Relaxed structures from a DFT study of Si on C's site next to interstitial C in SiC (P63mc); 4H polytype

They can include metastable forms, forms that only their symmetry keeps from distorting, and reference structures, such as a clean host or a free molecule. Many lattices were held, and may come from another functional. Learned potentials proposed many of the starting structures, and made any amorphous part.

A supercell with the defect (48 C and 49 Si atoms), relaxed in r2SCAN:
97
Lattice="9.2337 5.3311 0 -9.2337 5.3311 0 0 5.3311 10.0772" pbc="T T T"
Si 1.545 2.661 0.021
Si -6.156 5.326 0.012
Si -0.007 5.342 0.005
Si 3.069 5.328 0.005
Si 0.001 10.656 0.003
C 6.098 5.204 1.819
C 4.497 8.008 1.837
C 1.651 2.675 1.899
C -6.141 5.317 1.9
C 3.072 5.332 1.9
C -3.107 5.4 1.894
C 0.06 5.427 1.889
C -4.61 7.975 1.865
C -1.544 8.021 1.89
C 1.524 8.014 1.869
C 0.039 10.611 1.899
Si -1.584 2.644 2.121
Si -4.597 4.434 2.53
Si 1.546 4.447 2.539
Si 4.57 4.366 2.52
Si 5.704 6.832 2.51
Si -6.091 7.087 2.524
Si -3.085 7.149 2.522
Si 2.992 7.106 2.527
Si 0.01 7.175 2.523
Si 1.564 9.746 2.527
Si -1.543 9.807 2.537
Si 0.275 1.667 2.614
Si -1.505 4.742 2.602
C 6.938 7.393 3.732
C 5.7 6.851 4.325
C 1.547 4.444 4.429
C -6.093 7.067 4.415
C -3.067 7.112 4.418
C 2.969 7.103 4.423
C -0.004 7.172 4.418
C -4.678 9.672 4.417
C 4.643 9.745 4.417
C -1.555 9.805 4.428
C 1.548 9.77 4.422
C -1.452 4.609 4.477
C 0.229 12.423 4.487
Si 3.066 5.326 5.04
Si -1.545 8.015 5.044
Si 7.981 8.134 4.953
Si 3.091 10.645 5.039
Si -3.061 5.338 5.054
Si 0.061 5.422 5.071
Si -4.609 7.945 5.052
Si -7.566 8.002 5.077
Si 1.5 8.021 5.062
Si 4.481 7.986 5.054
Si -3.166 10.55 5.055
Si 0.02 10.672 5.065
C -1.533 13.321 6.838
C 0.026 5.346 6.943
C -4.623 7.982 6.933
C -1.546 7.994 6.94
C 4.589 7.989 6.928
C -3.095 10.65 6.927
C -6.158 10.664 6.929
C 0.001 10.652 6.945
C 3.076 10.655 6.926
C 6.145 10.657 6.924
C 1.566 13.333 6.949
C 1.528 8.002 6.951
Si -1.539 6.199 7.537
Si -3.099 8.883 7.549
Si 6.152 8.867 7.503
Si -1.545 11.549 7.523
Si 0.009 14.22 7.54
Si 1.548 6.228 7.582
Si -6.151 8.893 7.567
Si -0.008 8.883 7.578
Si 3.066 8.89 7.573
Si -4.628 11.546 7.558
Si 4.608 11.542 7.557
Si 1.542 11.55 7.561
C -1.555 6.171 9.417
C -6.176 8.893 9.445
C -3.124 8.895 9.427
C 6.149 8.853 9.401
C -4.627 11.543 9.449
C 4.604 11.543 9.447
C -1.546 11.554 9.436
C -0.012 14.213 9.436
C 1.54 6.221 9.473
C -0.017 8.876 9.49
C 3.07 8.888 9.459
C 1.536 11.547 9.451
Si -1.606 7.953 9.951
Si 6.134 10.614 10.025
Si 4.578 13.327 10.044
Si 4.613 7.985 10.058
Si -3.082 10.669 10.074
Si -1.548 13.328 10.068
Si 1.527 13.329 10.063

A supercell with the defect (48 C and 49 Si atoms), relaxed in HSE06:
97
Lattice="9.2337 5.3311 0 -9.2337 5.3311 0 0 5.3311 10.0772" pbc="T T T"
Si 1.544 2.661 0.022
Si -6.156 5.326 0.012
Si -0.008 5.342 0.005
Si 3.069 5.328 0.005
Si 0.001 10.656 0.003
C 6.097 5.203 1.817
C 4.5 8.009 1.836
C 1.654 2.675 1.899
C -6.14 5.317 1.901
C 3.074 5.334 1.901
C -3.106 5.402 1.894
C 0.062 5.429 1.889
C -4.609 7.975 1.865
C -1.543 8.024 1.891
C 1.525 8.015 1.869
C 0.039 10.613 1.899
Si -1.579 2.648 2.122
Si -4.595 4.433 2.53
Si 1.546 4.448 2.54
Si 4.57 4.365 2.521
Si 5.694 6.825 2.515
Si -6.089 7.086 2.525
Si 2.992 7.108 2.528
Si -3.084 7.151 2.522
Si 0.011 7.177 2.523
Si 1.565 9.747 2.527
Si -1.543 9.811 2.538
Si 0.279 1.667 2.617
Si -1.504 4.747 2.604
C 6.938 7.385 3.723
C 5.699 6.849 4.324
C 1.547 4.444 4.43
C -6.092 7.066 4.415
C -3.066 7.112 4.418
C 2.969 7.104 4.423
C -0.004 7.171 4.419
C -4.678 9.671 4.417
C 4.642 9.745 4.417
C -1.555 9.805 4.429
C 1.548 9.77 4.422
C -1.452 4.608 4.477
C 0.23 12.423 4.488
Si 7.979 8.132 4.947
Si 3.067 5.326 5.039
Si -1.545 8.015 5.045
Si 3.09 10.644 5.039
Si -3.061 5.338 5.053
Si 0.062 5.422 5.071
Si -4.609 7.943 5.052
Si -7.564 8.002 5.078
Si 1.5 8.021 5.063
Si 4.481 7.986 5.054
Si -3.167 10.549 5.055
Si 0.019 10.671 5.065
C -1.534 13.321 6.835
C 0.026 5.346 6.943
C -4.623 7.982 6.933
C -1.547 7.994 6.941
C 4.588 7.99 6.929
C -3.095 10.649 6.928
C -6.158 10.664 6.929
C 0 10.651 6.946
C 3.075 10.655 6.926
C 6.144 10.656 6.925
C 1.566 13.333 6.95
C 1.527 8.002 6.953
Si -1.54 6.199 7.535
Si -3.099 8.883 7.549
Si 6.152 8.867 7.503
Si -1.545 11.549 7.524
Si 0.008 14.22 7.538
Si 1.548 6.228 7.582
Si -6.151 8.894 7.567
Si -0.008 8.883 7.581
Si 3.066 8.89 7.573
Si -4.628 11.546 7.558
Si 4.608 11.541 7.557
Si 1.542 11.55 7.561
C -1.555 6.169 9.415
C -6.176 8.893 9.445
C -3.125 8.896 9.426
C 6.149 8.853 9.4
C -4.627 11.543 9.449
C 4.604 11.543 9.446
C -1.546 11.555 9.436
C -0.013 14.213 9.435
C 1.54 6.221 9.473
C -0.019 8.875 9.493
C 3.069 8.888 9.459
C 1.536 11.547 9.451
Si -1.609 7.951 9.949
Si 6.134 10.614 10.023
Si 4.578 13.327 10.043
Si 4.613 7.985 10.057
Si -3.082 10.669 10.074
Si -1.547 13.329 10.069
Si 1.527 13.329 10.062

A supercell with the defect (48 C and 49 Si atoms), relaxed in PBEsol:
97
Lattice="9.2337 5.3311 0 -9.2337 5.3311 0 0 5.3311 10.0772" pbc="T T T"
Si 1.544 2.662 0.022
Si -6.157 5.327 0.012
Si -0.008 5.341 0.005
Si 3.07 5.329 0.007
Si 0.001 10.656 0.004
C 6.097 5.195 1.813
C 4.493 8.018 1.835
C 1.652 2.679 1.899
C -6.144 5.319 1.901
C 3.073 5.336 1.901
C -3.111 5.405 1.893
C 0.061 5.427 1.888
C -4.611 7.975 1.863
C -1.545 8.027 1.893
C 1.522 8.016 1.867
C 0.037 10.614 1.898
Si -1.592 2.644 2.117
Si -4.599 4.44 2.529
Si 1.544 4.449 2.54
Si 4.567 4.365 2.52
Si 5.688 6.824 2.497
Si -6.091 7.087 2.525
Si 2.99 7.108 2.528
Si -3.084 7.153 2.524
Si 0.007 7.177 2.524
Si 1.563 9.748 2.527
Si -1.544 9.817 2.541
Si 0.278 1.668 2.618
Si -1.51 4.75 2.603
C 6.965 7.334 3.732
C 5.706 6.854 4.321
C 1.546 4.445 4.429
C -6.09 7.066 4.413
C -3.064 7.112 4.418
C 2.973 7.104 4.422
C -0.005 7.17 4.417
C -4.679 9.671 4.415
C 4.643 9.749 4.415
C -1.555 9.804 4.431
C 1.546 9.77 4.422
C -1.459 4.601 4.476
C 0.237 12.422 4.49
Si 3.068 5.328 5.039
Si -1.545 8.014 5.047
Si 7.989 8.13 4.958
Si 3.089 10.645 5.038
Si -3.065 5.34 5.054
Si 0.062 5.42 5.071
Si -4.606 7.942 5.053
Si -7.557 8.006 5.08
Si 1.5 8.021 5.064
Si 4.483 7.993 5.054
Si -3.166 10.546 5.057
Si 0.018 10.67 5.066
C -1.533 13.319 6.837
C 0.026 5.344 6.943
C -4.623 7.983 6.934
C -1.545 7.993 6.942
C 4.59 7.99 6.928
C -6.158 10.665 6.927
C -3.094 10.652 6.929
C 0 10.651 6.947
C 3.075 10.656 6.926
C 6.144 10.656 6.925
C 1.529 8.001 6.952
C 1.566 13.334 6.951
Si -1.539 6.198 7.534
Si -3.098 8.884 7.549
Si 6.153 8.866 7.502
Si -1.544 11.549 7.526
Si 0.008 14.219 7.54
Si 1.548 6.228 7.582
Si -6.15 8.896 7.567
Si -0.007 8.883 7.581
Si 3.066 8.891 7.574
Si -4.628 11.547 7.559
Si 4.607 11.542 7.558
Si 1.542 11.551 7.561
C -1.555 6.168 9.415
C -6.177 8.895 9.444
C -3.124 8.897 9.427
C 6.15 8.85 9.397
C -4.628 11.543 9.449
C 4.604 11.545 9.448
C -1.546 11.555 9.437
C -0.013 14.213 9.436
C 1.539 6.222 9.474
C -0.017 8.875 9.492
C 3.07 8.889 9.459
C 1.535 11.547 9.451
Si -1.605 7.952 9.943
Si 6.134 10.612 10.02
Si 4.578 13.329 10.042
Si 4.613 7.986 10.057
Si -3.082 10.669 10.075
Si -1.548 13.329 10.071
Si 1.526 13.329 10.062

A supercell with the defect (48 C and 49 Si atoms), relaxed in RPBE:
97
Lattice="9.2337 5.3311 0 -9.2337 5.3311 0 0 5.3311 10.0772" pbc="T T T"
Si 1.544 2.662 0.021
Si -6.157 5.328 0.012
Si -0.009 5.341 0.004
Si 3.069 5.33 0.006
Si 0 10.657 0.004
C 6.097 5.195 1.811
C 4.495 8.02 1.836
C 1.651 2.68 1.898
C -6.146 5.321 1.9
C 3.073 5.337 1.901
C -3.113 5.406 1.892
C 0.06 5.425 1.888
C -4.612 7.977 1.863
C -1.544 8.028 1.893
C 1.522 8.016 1.868
C 0.036 10.616 1.898
Si -1.592 2.645 2.114
Si -4.6 4.443 2.528
Si 1.544 4.449 2.54
Si 4.568 4.367 2.52
Si 5.693 6.826 2.498
Si -6.092 7.088 2.525
Si 2.992 7.109 2.529
Si -3.084 7.154 2.523
Si 0.007 7.176 2.524
Si 1.562 9.749 2.528
Si -1.545 9.819 2.543
Si 0.275 1.67 2.619
Si -1.512 4.747 2.601
C 6.982 7.307 3.733
C 5.704 6.854 4.324
C 1.545 4.445 4.429
C -6.09 7.066 4.413
C -3.064 7.112 4.418
C 2.975 7.105 4.422
C -0.005 7.167 4.418
C -4.68 9.67 4.415
C -1.555 9.802 4.433
C 1.546 9.769 4.422
C 4.643 9.751 4.415
C -1.462 4.599 4.475
C 0.24 12.421 4.491
Si 3.068 5.328 5.039
Si -1.545 8.013 5.047
Si 7.989 8.129 4.955
Si 3.088 10.645 5.038
Si -3.065 5.34 5.054
Si 0.06 5.418 5.07
Si -4.606 7.942 5.053
Si -7.556 8.007 5.081
Si 1.501 8.02 5.064
Si 4.484 7.995 5.055
Si -3.167 10.545 5.056
Si 0.018 10.67 5.066
C -1.533 13.319 6.837
C 0.025 5.344 6.943
C -4.622 7.983 6.934
C -1.545 7.993 6.943
C 4.59 7.991 6.929
C -6.158 10.665 6.928
C -3.094 10.652 6.929
C 0 10.651 6.947
C 3.075 10.656 6.926
C 6.144 10.657 6.926
C 1.528 8.001 6.952
C 1.566 13.334 6.952
Si -1.54 6.198 7.535
Si -3.097 8.884 7.549
Si 6.154 8.867 7.503
Si -1.544 11.55 7.526
Si 0.008 14.219 7.54
Si 1.548 6.228 7.582
Si -6.15 8.896 7.567
Si -0.007 8.883 7.581
Si 3.066 8.891 7.574
Si -4.627 11.548 7.559
Si 4.607 11.542 7.558
Si 1.542 11.551 7.561
C -1.554 6.168 9.415
C -6.177 8.895 9.445
C -3.124 8.898 9.427
C 6.15 8.851 9.397
C -4.628 11.544 9.448
C 4.604 11.545 9.447
C -1.546 11.555 9.437
C -0.014 14.213 9.436
C 1.539 6.223 9.473
C -0.016 8.876 9.491
C 3.07 8.89 9.458
C 1.535 11.547 9.451
Si -1.605 7.952 9.945
Si -4.655 7.999 10.042
Si 6.134 10.612 10.02
Si 4.613 7.987 10.057
Si -3.082 10.67 10.074
Si -1.548 13.329 10.071
Si 1.526 13.329 10.062
